Relaxed structures from a DFT study of a neutral In atom on Ga's site in clean GaAs(001)-β2(2×4)

They can include metastable forms and reference structures, such as a clean host or a free molecule. Learned potentials proposed many of the starting structures, and made any amorphous part.

A slab (As88Ga75H24In), relaxed in r2SCAN+rVV10 with the first 56 atoms held:
188
Lattice="15.9741 0 0 0 15.9741 0 0 0 27.5" pbc="T T F"
H 0.833 0 6
H 3.16 0 6
H 7.154 0 6
H 8.82 0 6
H 11.147 0 6
H 15.141 0 6
H 3.16 3.994 6
H 4.827 3.994 6
H 7.154 3.994 6
H 11.147 3.994 6
H 12.814 3.994 6
H 15.141 3.994 6
H 0.833 7.987 6
H 3.16 7.987 6
H 7.154 7.987 6
H 8.82 7.987 6
H 11.147 7.987 6
H 15.141 7.987 6
H 3.16 11.981 6
H 4.827 11.981 6
H 7.154 11.981 6
H 11.147 11.981 6
H 12.814 11.981 6
H 15.141 11.981 6
As 1.997 0 6.994
As 5.99 0 6.994
As 9.984 0 6.994
As 13.977 0 6.994
As 1.997 3.994 6.994
As 5.99 3.994 6.994
As 9.984 3.994 6.994
As 13.977 3.994 6.994
As 1.997 7.987 6.994
As 5.99 7.987 6.994
As 9.984 7.987 6.994
As 13.977 7.987 6.994
As 1.997 11.981 6.994
As 5.99 11.981 6.994
As 9.984 11.981 6.994
As 13.977 11.981 6.994
Ga 1.997 1.997 8.406
Ga 5.99 1.997 8.406
Ga 9.984 1.997 8.406
Ga 13.977 1.997 8.406
Ga 1.997 5.99 8.406
Ga 5.99 5.99 8.406
Ga 9.984 5.99 8.406
Ga 13.977 5.99 8.406
Ga 1.997 9.984 8.406
Ga 5.99 9.984 8.406
Ga 9.984 9.984 8.406
Ga 13.977 9.984 8.406
Ga 1.997 13.977 8.406
Ga 5.99 13.977 8.406
Ga 9.984 13.977 8.406
Ga 13.977 13.977 8.406
As 0.02 2.021 9.824
As 4.008 1.958 9.829
As 8.014 2.025 9.831
As 12.002 1.953 9.823
As 0.02 5.963 9.814
As 4.015 6.032 9.809
As 8.004 5.959 9.81
As 12 6.036 9.812
As 4.006 9.946 9.826
As 12.003 9.944 9.82
As 0.02 10.006 9.825
As 8.013 10.012 9.829
As 8.004 13.946 9.809
As 0.02 13.952 9.814
As 4.014 14.016 9.805
As 12.002 14.019 9.808
Ga 0.101 3.998 11.246
Ga 4.039 4.009 11.189
Ga 12.038 4.001 11.177
Ga 0.049 7.978 11.227
Ga 8.048 7.972 11.214
Ga 0.098 11.985 11.244
Ga 4.035 11.995 11.186
Ga 12.038 11.988 11.177
Ga 0.049 15.968 11.227
Ga 8.049 15.958 11.214
Ga 8.103 4.007 11.256
Ga 4.086 7.977 11.274
Ga 12.097 7.986 11.278
Ga 8.101 11.994 11.255
Ga 4.087 15.956 11.274
Ga 12.098 15.963 11.278
As 2.078 4.026 12.648
As 6.055 3.993 12.595
As 10.095 4.025 12.649
As 14.039 4.011 12.594
As 10.06 7.966 12.64
As 2.075 12.012 12.646
As 6.051 11.981 12.589
As 10.093 12.012 12.647
As 14.038 11.998 12.593
As 10.061 15.928 12.64
As 2.06 7.951 12.658
As 6.076 7.991 12.67
As 14.07 7.966 12.705
As 2.061 15.944 12.657
As 6.076 15.964 12.67
As 14.07 15.958 12.706
Ga 2.104 2.013 14.001
Ga 6.056 2.018 14.034
Ga 10.053 1.993 13.977
Ga 14.051 2.046 14.034
Ga 6.056 5.966 14.033
Ga 2.095 9.997 13.996
Ga 6.061 10.018 14.043
Ga 10.031 9.998 13.998
Ga 14.046 10.029 14.028
Ga 6.063 13.94 14.042
Ga 14.053 5.937 14.104
Ga 2.01 5.97 14.141
Ga 10.145 5.99 14.116
Ga 14.048 13.927 14.099
Ga 2.005 13.961 14.132
Ga 10.126 13.958 14.136
As 0.124 2.045 15.376
As 8.074 1.969 15.388
As 12.01 2.033 15.388
As 8.077 6.016 15.403
As 0.115 10.03 15.373
As 4.066 10.03 15.442
As 12.007 10.016 15.381
As 8.058 10.056 15.443
As 4.073 2.052 15.456
As 4.07 5.931 15.471
As 4.064 13.927 15.457
As 8.063 13.903 15.459
As 0.009 5.951 15.614
As 12.126 5.96 15.62
As 0.004 13.94 15.605
As 12.122 13.948 15.615
Ga 4.055 0.002 16.758
Ga 12.295 0.117 16.849
Ga 15.81 0.118 16.825
Ga 4.053 7.988 16.758
Ga 8.072 8.019 16.754
Ga 12.293 8.105 16.85
Ga 15.806 8.107 16.829
Ga 8.073 15.948 16.754
Ga 12.247 3.87 16.993
Ga 15.903 3.867 16.994
Ga 4.101 3.989 16.995
In 8.041 3.988 17.044
Ga 12.212 11.855 16.982
Ga 15.884 11.858 16.981
Ga 4.114 11.975 16.956
Ga 8.01 11.976 16.972
As 1.963 0.014 18.1
As 6.062 0.014 18.099
As 10.157 0.021 18.114
As 1.961 8.002 18.101
As 6.061 7.979 18.099
As 10.156 7.999 18.114
As 14.063 0.696 18.444
As 2.065 3.983 18.429
As 14.057 8.695 18.445
As 2.072 11.969 18.388
As 10.049 11.97 18.407
As 14.075 3.221 18.506
As 14.049 11.221 18.5
As 6.057 11.971 18.504
As 5.958 3.984 18.646
As 10.212 3.986 18.592
Ga 2.646 14.11 19.444
Ga 2.666 1.845 19.496
Ga 9.477 1.846 19.538
Ga 2.648 6.142 19.469
Ga 9.489 6.145 19.508
Ga 9.441 9.847 19.482
Ga 2.665 9.851 19.471
Ga 9.461 14.117 19.454
Ga 6.048 9.771 19.748
Ga 6.05 14.179 19.731
Ga 6.031 1.754 19.809
Ga 6.03 6.221 19.793
As 4.097 14.669 21.248
As 7.995 14.686 21.249
As 4.087 1.197 21.299
As 7.99 1.219 21.297
As 7.996 6.742 21.277
As 4.08 6.763 21.278
As 7.987 9.249 21.272
As 4.104 9.266 21.272

A slab (As88Ga75H24In), relaxed in r2SCAN+rVV10 with the first 56 atoms held:
188
Lattice="15.9741 0 0 0 15.9741 0 0 0 27.5" pbc="T T F"
H 0.833 0 6
H 3.16 0 6
H 7.154 0 6
H 8.82 0 6
H 11.147 0 6
H 15.141 0 6
H 3.16 3.994 6
H 4.827 3.994 6
H 7.154 3.994 6
H 11.147 3.994 6
H 12.814 3.994 6
H 15.141 3.994 6
H 0.833 7.987 6
H 3.16 7.987 6
H 7.154 7.987 6
H 8.82 7.987 6
H 11.147 7.987 6
H 15.141 7.987 6
H 3.16 11.981 6
H 4.827 11.981 6
H 7.154 11.981 6
H 11.147 11.981 6
H 12.814 11.981 6
H 15.141 11.981 6
As 1.997 0 6.994
As 5.99 0 6.994
As 9.984 0 6.994
As 13.977 0 6.994
As 1.997 3.994 6.994
As 5.99 3.994 6.994
As 9.984 3.994 6.994
As 13.977 3.994 6.994
As 1.997 7.987 6.994
As 5.99 7.987 6.994
As 9.984 7.987 6.994
As 13.977 7.987 6.994
As 1.997 11.981 6.994
As 5.99 11.981 6.994
As 9.984 11.981 6.994
As 13.977 11.981 6.994
Ga 1.997 1.997 8.406
Ga 5.99 1.997 8.406
Ga 9.984 1.997 8.406
Ga 13.977 1.997 8.406
Ga 1.997 5.99 8.406
Ga 5.99 5.99 8.406
Ga 9.984 5.99 8.406
Ga 13.977 5.99 8.406
Ga 1.997 9.984 8.406
Ga 5.99 9.984 8.406
Ga 9.984 9.984 8.406
Ga 13.977 9.984 8.406
Ga 1.997 13.977 8.406
Ga 5.99 13.977 8.406
Ga 9.984 13.977 8.406
Ga 13.977 13.977 8.406
As 0.021 2.018 9.82
As 4.008 1.96 9.829
As 8.012 2.019 9.826
As 12.001 1.952 9.822
As 0.02 5.965 9.813
As 4.015 6.034 9.81
As 8.005 5.96 9.81
As 11.999 6.037 9.813
As 4.008 9.944 9.83
As 12.001 9.939 9.824
As 0.02 10.007 9.823
As 8.014 10.009 9.83
As 8.003 13.946 9.806
As 0.022 13.954 9.809
As 4.016 14.02 9.809
As 11.999 14.024 9.811
Ga 0.105 3.995 11.236
Ga 4.034 4.011 11.189
Ga 8.097 4.001 11.246
Ga 12.038 4 11.173
Ga 0.045 7.98 11.228
Ga 8.052 7.971 11.22
Ga 0.108 11.99 11.235
Ga 4.04 11.996 11.186
Ga 8.102 11.994 11.249
Ga 12.038 11.988 11.174
Ga 0.049 15.967 11.223
Ga 8.046 15.955 11.214
Ga 4.091 7.974 11.283
Ga 12.091 7.981 11.291
Ga 4.094 15.963 11.279
Ga 12.088 15.968 11.287
As 2.072 4.034 12.65
As 6.053 3.989 12.587
As 10.086 4.012 12.635
As 14.047 4.002 12.58
As 2.079 12.016 12.643
As 6.057 11.98 12.589
As 10.091 12.012 12.641
As 14.048 12.01 12.577
As 2.056 7.958 12.659
As 6.086 7.981 12.682
As 10.054 7.953 12.665
As 14.068 7.969 12.713
As 2.061 15.949 12.651
As 10.046 15.936 12.654
As 6.085 15.968 12.682
As 14.07 15.956 12.702
Ga 2.094 2.017 13.996
Ga 6.064 2.028 14.044
Ga 10.025 2.004 13.995
Ga 14.047 2.043 14.027
Ga 6.064 5.947 14.039
Ga 2.099 10.004 13.998
Ga 6.072 10.017 14.042
Ga 10.036 10.003 14.001
Ga 14.06 10.051 14.016
Ga 6.069 13.937 14.044
Ga 14.062 5.922 14.09
Ga 1.995 5.981 14.144
Ga 10.109 5.953 14.122
Ga 14.052 13.928 14.097
Ga 2.012 13.967 14.124
Ga 10.125 13.955 14.134
As 4.065 2.045 15.441
As 12.003 1.998 15.374
As 0.115 2.06 15.375
As 8.059 2.052 15.446
As 4.075 10.032 15.438
As 8.066 10.037 15.449
As 0.12 10.058 15.377
As 12.026 10.09 15.356
As 4.065 5.931 15.453
As 8.06 5.92 15.461
As 4.068 13.922 15.455
As 8.068 13.906 15.463
As 12.117 5.847 15.564
As 15.969 5.981 15.63
As 0.015 13.963 15.595
As 12.124 13.951 15.611
Ga 4.055 -0.001 16.749
Ga 4.071 7.984 16.741
Ga 8.057 7.981 16.746
Ga 8.079 15.97 16.744
Ga 12.299 0.103 16.845
Ga 15.811 0.133 16.824
In 12.388 8.064 16.933
Ga 15.841 8.154 16.861
Ga 12.203 3.817 16.982
Ga 15.88 3.883 16.991
Ga 4.112 3.986 16.963
Ga 8.009 3.983 16.98
Ga 12.228 11.881 16.994
Ga 15.912 11.898 16.979
Ga 4.125 11.972 16.96
Ga 8.02 11.967 16.982
As 1.967 0.014 18.097
As 10.16 0.003 18.106
As 2.001 7.997 18.087
As 6.06 7.984 18.095
As 6.067 15.972 18.082
As 10.07 7.98 18.176
As 14.06 0.697 18.444
As 2.074 3.979 18.402
As 10.037 3.977 18.427
As 10.051 11.95 18.43
As 2.092 11.971 18.399
As 14.043 3.221 18.504
As 6.054 3.981 18.515
As 14.089 11.331 18.519
As 6.063 11.965 18.514
As 14.24 8.822 18.61
Ga 2.661 14.119 19.448
Ga 9.442 1.843 19.483
Ga 2.677 1.853 19.477
Ga 2.655 6.125 19.45
Ga 9.402 6.102 19.512
Ga 2.674 9.842 19.476
Ga 9.397 9.842 19.533
Ga 9.464 14.106 19.457
Ga 6.061 1.772 19.748
Ga 6.041 6.191 19.746
Ga 6.061 14.18 19.731
Ga 6.046 9.761 19.761
As 4.115 14.706 21.244
As 8.003 14.698 21.248
As 4.122 1.237 21.266
As 7.996 1.23 21.271
As 4.093 6.718 21.255
As 7.951 6.709 21.308
As 4.103 9.226 21.276
As 7.951 9.22 21.323

A slab (As88Ga75H24In), relaxed in r2SCAN+rVV10 with the first 56 atoms held:
188
Lattice="15.9741 0 0 0 15.9741 0 0 0 27.5" pbc="T T F"
H 0.833 0 6
H 3.16 0 6
H 7.154 0 6
H 8.82 0 6
H 11.147 0 6
H 15.141 0 6
H 3.16 3.994 6
H 4.827 3.994 6
H 7.154 3.994 6
H 11.147 3.994 6
H 12.814 3.994 6
H 15.141 3.994 6
H 0.833 7.987 6
H 3.16 7.987 6
H 7.154 7.987 6
H 8.82 7.987 6
H 11.147 7.987 6
H 15.141 7.987 6
H 3.16 11.981 6
H 4.827 11.981 6
H 7.154 11.981 6
H 11.147 11.981 6
H 12.814 11.981 6
H 15.141 11.981 6
As 1.997 0 6.994
As 5.99 0 6.994
As 9.984 0 6.994
As 13.977 0 6.994
As 1.997 3.994 6.994
As 5.99 3.994 6.994
As 9.984 3.994 6.994
As 13.977 3.994 6.994
As 1.997 7.987 6.994
As 5.99 7.987 6.994
As 9.984 7.987 6.994
As 13.977 7.987 6.994
As 1.997 11.981 6.994
As 5.99 11.981 6.994
As 9.984 11.981 6.994
As 13.977 11.981 6.994
Ga 1.997 1.997 8.406
Ga 5.99 1.997 8.406
Ga 9.984 1.997 8.406
Ga 13.977 1.997 8.406
Ga 1.997 5.99 8.406
Ga 5.99 5.99 8.406
Ga 9.984 5.99 8.406
Ga 13.977 5.99 8.406
Ga 1.997 9.984 8.406
Ga 5.99 9.984 8.406
Ga 9.984 9.984 8.406
Ga 13.977 9.984 8.406
Ga 1.997 13.977 8.406
Ga 5.99 13.977 8.406
Ga 9.984 13.977 8.406
Ga 13.977 13.977 8.406
As 0.02 2.021 9.823
As 4.008 1.957 9.83
As 8.013 2.026 9.83
As 12.001 1.954 9.824
As 0.02 5.963 9.813
As 4.015 6.031 9.81
As 8.004 5.959 9.81
As 11.999 6.035 9.813
As 4.008 9.94 9.83
As 12.001 9.94 9.822
As 0.021 10.009 9.82
As 8.011 10.015 9.826
As 0.021 13.948 9.809
As 8.003 13.947 9.806
As 4.016 14.019 9.809
As 11.999 14.023 9.811
Ga 0.098 3.998 11.245
Ga 4.038 4.008 11.19
Ga 12.039 4.001 11.179
Ga 0.052 7.982 11.217
Ga 8.043 7.976 11.208
Ga 0.098 11.985 11.242
Ga 4.038 11.993 11.184
Ga 12.036 11.988 11.174
Ga 0.055 15.962 11.215
Ga 8.048 15.959 11.211
Ga 8.106 4.007 11.257
Ga 4.089 7.97 11.284
Ga 12.09 7.981 11.286
Ga 8.099 11.996 11.251
Ga 4.095 15.961 11.281
Ga 12.09 15.968 11.287
As 2.074 4.023 12.648
As 6.057 3.995 12.593
As 14.039 4.011 12.597
As 10.041 7.966 12.644
As 2.076 12.007 12.64
As 6.053 11.982 12.59
As 10.089 12.017 12.642
As 14.037 11.998 12.589
As 6.088 0 12.681
As 10.097 4.026 12.654
As 2.055 7.947 12.659
As 6.084 7.984 12.681
As 14.077 7.975 12.694
As 2.062 15.94 12.652
As 10.046 15.941 12.65
As 14.079 15.946 12.69
Ga 2.1 2.008 13.998
Ga 6.074 2.033 14.048
Ga 10.038 2.005 14
Ga 14.062 2.028 14.014
Ga 6.066 5.954 14.046
Ga 2.092 9.994 13.993
Ga 6.062 10.017 14.042
Ga 10.024 10.005 13.993
Ga 14.046 10.031 14.026
Ga 6.069 13.943 14.042
Ga 1.996 5.965 14.144
Ga 10.111 5.99 14.122
Ga 14.061 5.952 14.09
Ga 14.049 13.924 14.096
Ga 2.01 13.954 14.122
Ga 10.125 13.962 14.133
As 0.121 2.028 15.376
As 4.074 2.049 15.442
As 12.029 1.97 15.353
As 0.114 10.021 15.374
As 4.062 10.032 15.437
As 8.058 10.045 15.444
As 12.001 10.047 15.373
As 8.071 2.063 15.454
As 4.064 5.937 15.457
As 8.065 5.93 15.467
As 4.066 13.926 15.451
As 8.067 13.922 15.46
As 15.97 5.929 15.628
As 12.118 6.055 15.565
As 0.013 13.922 15.594
As 12.121 13.943 15.611
Ga 4.062 0.003 16.747
Ga 4.048 7.989 16.749
Ga 8.072 7.994 16.749
Ga 8.084 0.007 16.751
Ga 12.308 0.096 16.85
Ga 15.827 0.088 16.815
Ga 12.282 8.15 16.839
Ga 15.797 8.096 16.827
Ga 15.922 3.83 17.018
Ga 4.127 3.991 16.964
Ga 7.998 3.994 16.99
Ga 15.888 11.85 16.982
Ga 12.215 11.867 16.982
Ga 4.111 11.977 16.953
Ga 8.013 11.98 16.969
In 12.257 3.903 17.102
As 1.976 0.012 18.092
As 6.069 0.002 18.086
As 10.161 0.035 18.122
As 1.958 8.001 18.096
As 6.059 7.994 18.087
As 10.147 8.001 18.121
As 2.104 3.983 18.404
As 14.048 8.7 18.441
As 2.077 11.968 18.396
As 10.051 11.977 18.404
As 14.092 0.603 18.455
As 6.053 3.988 18.528
As 9.948 3.998 18.53
As 14.05 11.225 18.5
As 6.054 11.974 18.498
As 14.222 3.108 18.656
Ga 2.656 6.137 19.45
Ga 2.657 14.115 19.446
Ga 9.402 1.835 19.539
Ga 2.676 1.851 19.477
Ga 9.41 6.173 19.516
Ga 2.668 9.843 19.472
Ga 9.436 9.858 19.481
Ga 9.463 14.123 19.452
Ga 6.05 6.211 19.744
Ga 6.045 9.778 19.743
Ga 6.053 14.177 19.727
Ga 6.051 1.77 19.759
As 4.109 14.699 21.244
As 4.11 1.23 21.272
As 7.961 1.194 21.312
As 4.1 6.729 21.25
As 7.963 6.782 21.297
As 4.109 9.235 21.265
As 7.976 9.285 21.276
As 7.993 14.666 21.251

A slab (As88Ga75H24In), relaxed in r2SCAN+rVV10 with the first 56 atoms held:
188
Lattice="15.9741 0 0 0 15.9741 0 0 0 27.5" pbc="T T F"
H 0.833 0 6
H 3.16 0 6
H 7.154 0 6
H 8.82 0 6
H 11.147 0 6
H 15.141 0 6
H 3.16 3.994 6
H 4.827 3.994 6
H 7.154 3.994 6
H 11.147 3.994 6
H 12.814 3.994 6
H 15.141 3.994 6
H 0.833 7.987 6
H 3.16 7.987 6
H 7.154 7.987 6
H 8.82 7.987 6
H 11.147 7.987 6
H 15.141 7.987 6
H 3.16 11.981 6
H 4.827 11.981 6
H 7.154 11.981 6
H 11.147 11.981 6
H 12.814 11.981 6
H 15.141 11.981 6
As 1.997 0 6.994
As 5.99 0 6.994
As 9.984 0 6.994
As 13.977 0 6.994
As 1.997 3.994 6.994
As 5.99 3.994 6.994
As 9.984 3.994 6.994
As 13.977 3.994 6.994
As 1.997 7.987 6.994
As 5.99 7.987 6.994
As 9.984 7.987 6.994
As 13.977 7.987 6.994
As 1.997 11.981 6.994
As 5.99 11.981 6.994
As 9.984 11.981 6.994
As 13.977 11.981 6.994
Ga 1.997 1.997 8.406
Ga 5.99 1.997 8.406
Ga 9.984 1.997 8.406
Ga 13.977 1.997 8.406
Ga 1.997 5.99 8.406
Ga 5.99 5.99 8.406
Ga 9.984 5.99 8.406
Ga 13.977 5.99 8.406
Ga 1.997 9.984 8.406
Ga 5.99 9.984 8.406
Ga 9.984 9.984 8.406
Ga 13.977 9.984 8.406
Ga 1.997 13.977 8.406
Ga 5.99 13.977 8.406
Ga 9.984 13.977 8.406
Ga 13.977 13.977 8.406
As 4.001 1.942 9.819
As 0.02 2.021 9.825
As 8.02 2.012 9.821
As 12.001 1.954 9.825
As 0.02 5.964 9.815
As 4.016 6.032 9.812
As 8.004 5.96 9.812
As 12 6.036 9.815
As 12.001 9.939 9.826
As 0.02 10.007 9.825
As 4.001 9.955 9.82
As 8.019 10.024 9.821
As 8.004 13.947 9.811
As 0.02 13.951 9.815
As 4.015 14.019 9.811
As 12 14.024 9.815
Ga 0.1 3.998 11.248
Ga 4.02 3.991 11.167
Ga 8.118 3.991 11.236
Ga 12.039 4.001 11.181
Ga 0.049 7.979 11.228
Ga 8.065 7.988 11.199
Ga 0.1 11.985 11.246
Ga 4.037 11.998 11.192
Ga 12.039 11.988 11.178
Ga 0.049 15.967 11.227
Ga 8.05 15.955 11.222
Ga 4.077 7.989 11.266
Ga 12.09 7.981 11.292
Ga 8.103 11.998 11.259
Ga 4.091 15.957 11.287
Ga 12.09 15.969 11.291
As 6.051 3.884 12.52
As 14.04 4.013 12.598
As 6.086 8.088 12.618
As 6.054 11.997 12.597
As 14.04 11.998 12.596
As 2.076 4.027 12.653
As 10.094 4.027 12.653
As 2.058 7.952 12.664
As 10.051 7.952 12.664
As 14.071 7.967 12.71
As 2.075 12.013 12.651
As 10.094 12.013 12.651
As 2.059 15.942 12.662
As 10.051 15.942 12.662
As 6.085 15.956 12.689
As 14.071 15.957 12.709
Ga 2.097 2.012 14.006
Ga 10.034 2.012 14.006
Ga 14.051 2.045 14.035
Ga 2.096 9.998 14.004
Ga 10.035 9.998 14.003
Ga 14.052 10.03 14.033
Ga 6.064 2.002 14.057
In 6.065 5.948 14.067
Ga 14.053 5.939 14.109
Ga 1.97 5.971 14.149
Ga 10.163 5.971 14.149
Ga 6.066 10.048 14.057
Ga 6.066 13.941 14.055
Ga 14.053 13.926 14.104
Ga 2.007 13.96 14.14
Ga 10.126 13.959 14.14
As 0.12 2.047 15.386
As 12.011 2.032 15.387
As 0.119 10.033 15.384
As 12.012 10.018 15.385
As 4.065 2.05 15.458
As 8.065 2.06 15.456
As 4.064 10.029 15.455
As 8.068 10.039 15.454
As 4.065 13.924 15.468
As 8.068 13.914 15.467
As 3.951 5.932 15.561
As 8.181 5.924 15.559
As 12.143 5.96 15.63
As 15.963 5.954 15.629
As 0.008 13.942 15.616
As 12.125 13.947 15.617
Ga 4.053 0.002 16.764
Ga 8.079 0.003 16.752
Ga 12.298 0.116 16.848
Ga 15.81 0.12 16.837
Ga 4.026 8.005 16.802
Ga 8.107 8.005 16.79
Ga 15.806 8.113 16.842
Ga 12.302 8.109 16.853
Ga 12.22 3.864 16.997
Ga 15.889 3.867 17.005
Ga 4.091 3.967 17.018
Ga 8.044 3.967 17.025
Ga 12.218 11.857 16.987
Ga 15.891 11.861 16.996
Ga 4.117 11.973 16.973
Ga 8.019 11.974 16.981
As 1.965 0.014 18.114
As 6.069 0.001 18.094
As 10.162 0.015 18.111
As 6.07 7.985 18.095
As 1.94 8.015 18.153
As 10.189 8.015 18.151
As 2.08 11.97 18.415
As 10.058 11.97 18.417
As 14.058 0.698 18.451
As 14.052 3.223 18.516
As 2.059 3.969 18.459
As 6.066 3.979 18.533
As 10.079 3.969 18.46
As 14.058 8.701 18.455
As 14.052 11.226 18.51
As 6.066 11.966 18.516
Ga 2.668 1.842 19.514
Ga 9.466 1.843 19.515
Ga 2.653 6.132 19.48
Ga 9.481 6.132 19.48
Ga 2.669 9.855 19.514
Ga 9.466 9.855 19.515
Ga 2.663 14.116 19.458
Ga 9.471 14.116 19.458
Ga 6.068 6.198 19.749
Ga 6.069 14.177 19.737
Ga 6.069 1.77 19.767
Ga 6.068 9.763 19.757
As 4.133 1.224 21.287
As 8.004 1.224 21.289
As 4.124 6.725 21.262
As 8.012 6.724 21.264
As 4.136 9.232 21.284
As 8.001 9.232 21.286
As 4.124 14.693 21.252
As 8.012 14.692 21.254

A slab (As88Ga75H24In), relaxed in r2SCAN+rVV10 with the first 56 atoms held:
188
Lattice="15.9741 0 0 0 15.9741 0 0 0 27.5" pbc="T T F"
H 0.833 0 6
H 3.16 0 6
H 7.154 0 6
H 8.82 0 6
H 11.147 0 6
H 15.141 0 6
H 3.16 3.994 6
H 4.827 3.994 6
H 7.154 3.994 6
H 11.147 3.994 6
H 12.814 3.994 6
H 15.141 3.994 6
H 0.833 7.987 6
H 3.16 7.987 6
H 7.154 7.987 6
H 8.82 7.987 6
H 11.147 7.987 6
H 15.141 7.987 6
H 3.16 11.981 6
H 4.827 11.981 6
H 7.154 11.981 6
H 11.147 11.981 6
H 12.814 11.981 6
H 15.141 11.981 6
As 1.997 0 6.994
As 5.99 0 6.994
As 9.984 0 6.994
As 13.977 0 6.994
As 1.997 3.994 6.994
As 5.99 3.994 6.994
As 9.984 3.994 6.994
As 13.977 3.994 6.994
As 1.997 7.987 6.994
As 5.99 7.987 6.994
As 9.984 7.987 6.994
As 13.977 7.987 6.994
As 1.997 11.981 6.994
As 5.99 11.981 6.994
As 9.984 11.981 6.994
As 13.977 11.981 6.994
Ga 1.997 1.997 8.406
Ga 5.99 1.997 8.406
Ga 9.984 1.997 8.406
Ga 13.977 1.997 8.406
Ga 1.997 5.99 8.406
Ga 5.99 5.99 8.406
Ga 9.984 5.99 8.406
Ga 13.977 5.99 8.406
Ga 1.997 9.984 8.406
Ga 5.99 9.984 8.406
Ga 9.984 9.984 8.406
Ga 13.977 9.984 8.406
Ga 1.997 13.977 8.406
Ga 5.99 13.977 8.406
Ga 9.984 13.977 8.406
Ga 13.977 13.977 8.406
As 12.007 1.941 9.815
As 0.019 2.023 9.826
As 4.008 1.958 9.83
As 8.007 2.014 9.821
As 0.019 5.964 9.815
As 4.015 6.032 9.811
As 8.004 5.96 9.811
As 12 6.036 9.815
As 4.008 9.942 9.831
As 0.019 10.005 9.826
As 8.007 10.024 9.821
As 12.007 9.951 9.815
As 8.004 13.948 9.811
As 0.02 13.951 9.815
As 4.016 14.019 9.811
As 12 14.023 9.813
Ga 4.035 4.008 11.191
Ga 8.088 3.993 11.239
Ga 12.053 3.985 11.159
Ga 0.047 7.977 11.231
Ga 8.033 7.988 11.197
Ga 0.1 11.984 11.244
Ga 4.038 11.994 11.187
Ga 12.041 11.991 11.179
Ga 0.049 15.968 11.226
Ga 8.048 15.957 11.22
Ga 0.098 4 11.25
Ga 4.09 7.973 11.286
Ga 12.105 7.997 11.272
Ga 8.102 11.997 11.259
Ga 4.093 15.962 11.282
Ga 12.091 15.965 11.292
As 10.094 3.931 12.585
As 6.052 3.992 12.596
As 14.037 4.015 12.603
As 10.048 8.05 12.591
As 2.077 12.012 12.646
As 6.054 11.98 12.595
As 10.095 12.029 12.65
As 14.041 11.997 12.596
As 2.074 4.029 12.653
As 2.058 7.952 12.663
As 6.084 7.981 12.686
As 14.069 7.964 12.716
As 2.06 15.944 12.658
As 10.05 15.928 12.662
As 6.084 15.971 12.686
As 14.072 15.957 12.709
Ga 2.098 2.013 14.003
Ga 10.037 1.983 14.01
Ga 14.052 2.045 14.037
Ga 2.097 9.998 14.001
Ga 6.065 10.016 14.048
Ga 10.037 10.027 14.006
Ga 14.053 10.03 14.035
Ga 6.067 13.939 14.049
Ga 6.065 2.03 14.051
Ga 14.086 5.937 14.126
Ga 2.006 5.973 14.148
Ga 6.036 5.951 14.052
Ga 14.052 13.926 14.102
Ga 2.01 13.96 14.132
Ga 10.125 13.961 14.142
In 10.16 5.977 14.18
As 0.12 2.046 15.385
As 12.016 2.039 15.395
As 0.12 10.035 15.383
As 4.068 10.032 15.447
As 8.062 10.04 15.449
As 12.016 10.01 15.392
As 4.068 2.047 15.451
As 8.062 2.057 15.454
As 4.052 5.935 15.474
As 7.959 5.92 15.547
As 4.066 13.923 15.462
As 8.065 13.913 15.467
As 0.029 5.955 15.637
As 0.012 13.941 15.605
As 12.124 13.947 15.613
As 12.256 5.957 15.745
Ga 4.056 0 16.758
Ga 8.075 0.001 16.752
Ga 12.302 0.113 16.846
Ga 15.816 0.113 16.829
Ga 4.052 7.991 16.763
Ga 8.053 8.002 16.777
Ga 15.811 8.119 16.849
Ga 12.328 8.133 16.904
Ga 12.245 3.837 17.047
Ga 15.895 3.861 17.012
Ga 4.116 3.984 16.979
Ga 7.99 3.967 17.017
Ga 12.221 11.859 16.985
Ga 15.898 11.868 16.989
Ga 4.12 11.974 16.968
Ga 8.014 11.971 16.98
As 1.969 0.013 18.106
As 6.066 0.004 18.095
As 10.162 0.013 18.109
As 1.968 8.005 18.116
As 6.049 8.008 18.118
As 10.158 7.999 18.112
As 2.084 3.978 18.423
As 10.051 3.976 18.428
As 2.083 11.967 18.407
As 10.056 11.965 18.413
As 14.068 0.662 18.453
As 14.078 3.182 18.547
As 14.085 8.741 18.488
As 14.061 11.262 18.513
As 6.062 11.97 18.519
As 6.046 3.972 18.551
Ga 2.679 1.847 19.493
Ga 9.447 1.847 19.495
Ga 2.66 6.133 19.466
Ga 9.464 6.129 19.467
Ga 2.675 9.846 19.494
Ga 9.444 9.842 19.488
Ga 2.659 14.114 19.455
Ga 9.468 14.114 19.455
Ga 6.061 14.18 19.737
Ga 6.053 1.765 19.776
Ga 6.055 6.201 19.751
Ga 6.047 9.777 19.78
As 4.116 1.221 21.287
As 8 1.226 21.282
As 4.109 6.727 21.265
As 8.004 6.723 21.259
As 4.107 9.235 21.296
As 7.999 9.231 21.28
As 4.114 14.691 21.252
As 8.008 14.694 21.251
